Relaxed structures: Pmmn CuTe(001) on Pnma TiSi(210)

8 cells of CuTe(001) on 2 of TiSi(210), with [110] along [001]; the film is strained by −0.7% and −3.9% in the plane and +2.3% along its normal. The learned potential PET-MAD placed the film on the substrate, for up to three pairs of terminations. DFT then relaxed up to 6 Å on each side of the interface, with the rest of the substrate held and the rest of the film rigid, and the same atoms of each slab alone.

The interface (32 Cu, 40 Si, 32 Te and 40 Ti atoms), relaxed in r2SCAN+rVV10:
144
Lattice="4.9881 0 0 0 19.4799 0 0 0 38.4" pbc="T T F"
Si 0.737 1.668 7.266
Si 1.755 6.538 7.265
Si 0.737 11.408 7.266
Si 1.755 16.278 7.265
Ti 1.88 4.033 7.705
Ti 0.613 8.901 7.704
Ti 1.88 13.773 7.705
Ti 0.613 18.641 7.704
Si 4.323 3.433 7.979
Si 3.159 8.303 7.977
Si 4.323 13.173 7.979
Si 3.159 18.043 7.977
Ti 3.141 1.139 8.122
Ti 4.34 6.01 8.125
Ti 3.141 10.879 8.122
Ti 4.34 15.75 8.125
Si 0.66 4.338 9.849
Si 1.832 9.208 9.847
Si 0.66 14.078 9.849
Si 1.832 18.948 9.847
Ti 0.654 1.777 9.934
Ti 1.839 6.647 9.934
Ti 0.654 11.517 9.934
Ti 1.839 16.387 9.934
Ti 3.108 3.752 10.445
Ti 4.372 8.623 10.446
Ti 3.108 13.492 10.445
Ti 4.372 18.363 10.446
Si 3.243 1.203 10.625
Si 4.238 6.073 10.625
Si 3.243 10.943 10.625
Si 4.238 15.813 10.625
Si 1.772 2.121 12.24
Si 0.722 6.991 12.24
Si 1.772 11.861 12.24
Si 0.722 16.731 12.24
Ti 0.639 4.425 12.386
Ti 1.855 9.295 12.386
Ti 0.639 14.165 12.386
Ti 1.855 19.035 12.386
Ti 4.349 1.549 12.878
Ti 3.133 6.419 12.878
Ti 4.349 11.289 12.878
Ti 3.133 16.159 12.878
Si 3.218 3.856 13.003
Si 4.268 8.724 13.014
Si 3.213 13.593 13.007
Si 4.264 18.465 13.006
Si 1.8 4.822 14.633
Si 0.719 9.69 14.637
Si 1.779 14.562 14.637
Si 0.698 19.428 14.652
Ti 1.852 2.25 14.784
Ti 0.662 7.123 14.819
Ti 1.854 12 14.827
Ti 0.618 16.864 14.802
Ti 4.382 4.239 15.248
Ti 4.362 13.982 15.249
Ti 3.11 18.846 15.246
Ti 3.129 9.104 15.275
Si 4.261 1.677 15.446
Si 3.223 6.546 15.476
Si 4.281 11.417 15.482
Si 3.183 16.291 15.459
Si 0.706 2.613 17.112
Ti 1.889 4.885 17.149
Ti 0.663 9.785 17.145
Si 1.73 17.256 17.149
Ti 0.583 0.07 17.209
Si 1.84 7.46 17.239
Si 0.707 12.352 17.241
Ti 1.791 14.69 17.171
Ti 3.139 2.096 17.731
Si 4.357 4.365 17.846
Ti 4.396 6.911 17.799
Si 3.27 9.218 17.844
Ti 3.129 11.749 17.823
Si 4.179 14.155 17.794
Ti 4.308 16.676 17.762
Si 3.092 19.049 17.841
Te 0.979 15.404 19.857
Te 4.955 0.883 20.026
Te 1.755 3.319 20.158
Te 0.421 8.158 20.297
Te 2.165 10.549 20.303
Te 2.942 17.632 20.314
Te 3.485 5.785 20.356
Te 4.108 12.91 20.419
Cu 3.358 2.063 21.777
Cu 1.483 19.09 21.838
Cu 0.088 4.478 21.914
Cu 1.98 6.987 22.03
Cu 3.812 9.322 21.969
Cu 2.701 14.216 22.017
Cu 4.448 16.56 22.021
Cu 0.634 11.707 22.093
Cu 4.015 19.136 22.271
Cu 0.885 2.063 22.444
Cu 0.27 14.314 22.545
Cu 2.55 4.325 22.602
Cu 4.512 6.94 22.613
Cu 1.915 16.472 22.59
Cu 3.101 11.641 22.656
Cu 1.331 9.343 22.788
Te 2.439 0.752 24.036
Te 4.276 3.175 24.113
Te 0.467 17.914 24.08
Te 1.099 5.673 24.212
Te 1.655 13.017 24.246
Te 3.584 15.38 24.248
Te 2.94 8.085 24.294
Te 4.732 10.585 24.328
Te 4.824 0.806 27.441
Te 1.707 3.241 27.441
Te 3.577 5.676 27.441
Te 0.46 8.111 27.441
Te 2.33 10.546 27.441
Te 4.201 12.981 27.441
Te 1.083 15.416 27.441
Te 2.954 17.851 27.441
Cu 3.277 2.034 29.096
Cu 0.159 4.469 29.096
Cu 2.03 6.904 29.096
Cu 3.9 9.339 29.096
Cu 0.783 11.774 29.096
Cu 2.653 14.209 29.096
Cu 4.524 16.644 29.096
Cu 1.406 19.079 29.096
Cu 0.779 2.029 29.704
Cu 2.649 4.464 29.704
Cu 4.52 6.899 29.704
Cu 1.402 9.334 29.704
Cu 3.273 11.769 29.704
Cu 0.155 14.204 29.704
Cu 2.026 16.639 29.704
Cu 3.896 19.074 29.704
Te 2.327 0.803 31.37
Te 4.197 3.239 31.37
Te 1.08 5.673 31.37
Te 2.95 8.108 31.37
Te 4.821 10.543 31.37
Te 1.703 12.979 31.37
Te 3.574 15.413 31.37
Te 0.456 17.848 31.37

The strained slab of Pmmn CuTe(001) alone (32 Cu and 32 Te atoms), relaxed in r2SCAN+rVV10:
64
Lattice="4.9881 0 0 0 19.4799 0 0 0 24" pbc="T T F"
Te 4.813 0.811 6.444
Te 1.695 3.245 6.446
Te 3.567 5.68 6.446
Te 0.45 8.114 6.447
Te 2.319 10.549 6.447
Te 4.19 12.984 6.446
Te 1.073 15.419 6.445
Te 2.945 17.854 6.444
Cu 3.25 2.024 8.117
Cu 0.141 4.466 8.119
Cu 2.006 6.893 8.118
Cu 3.885 9.339 8.118
Cu 0.754 11.76 8.117
Cu 2.635 14.207 8.117
Cu 4.502 16.637 8.117
Cu 1.39 19.078 8.113
Cu 0.757 2.026 8.71
Cu 2.635 4.463 8.711
Cu 4.502 6.899 8.711
Cu 1.388 9.332 8.713
Cu 3.251 11.767 8.712
Cu 0.139 14.202 8.709
Cu 2.009 16.639 8.709
Cu 3.883 19.074 8.709
Te 2.319 0.808 10.373
Te 4.19 3.244 10.373
Te 1.072 5.679 10.375
Te 2.943 8.113 10.374
Te 4.813 10.55 10.377
Te 1.694 12.985 10.373
Te 3.566 15.419 10.373
Te 0.45 17.854 10.371
Te 4.806 0.807 13.558
Te 1.689 3.242 13.558
Te 3.559 5.676 13.558
Te 0.442 8.111 13.558
Te 2.312 10.546 13.558
Te 4.183 12.982 13.558
Te 1.065 15.416 13.558
Te 2.936 17.852 13.558
Cu 3.259 2.035 15.213
Cu 0.141 4.47 15.213
Cu 2.011 6.905 15.213
Cu 3.882 9.34 15.213
Cu 0.764 11.775 15.213
Cu 2.635 14.21 15.213
Cu 4.506 16.645 15.213
Cu 1.388 19.08 15.213
Cu 0.761 2.03 15.821
Cu 2.631 4.465 15.821
Cu 4.502 6.9 15.821
Cu 1.384 9.335 15.821
Cu 3.255 11.77 15.821
Cu 0.137 14.205 15.821
Cu 2.008 16.64 15.821
Cu 3.878 19.075 15.821
Te 2.309 0.804 17.487
Te 4.179 3.239 17.487
Te 1.062 5.674 17.487
Te 2.932 8.109 17.487
Te 4.803 10.544 17.487
Te 1.685 12.979 17.487
Te 3.556 15.414 17.487
Te 0.438 17.849 17.487
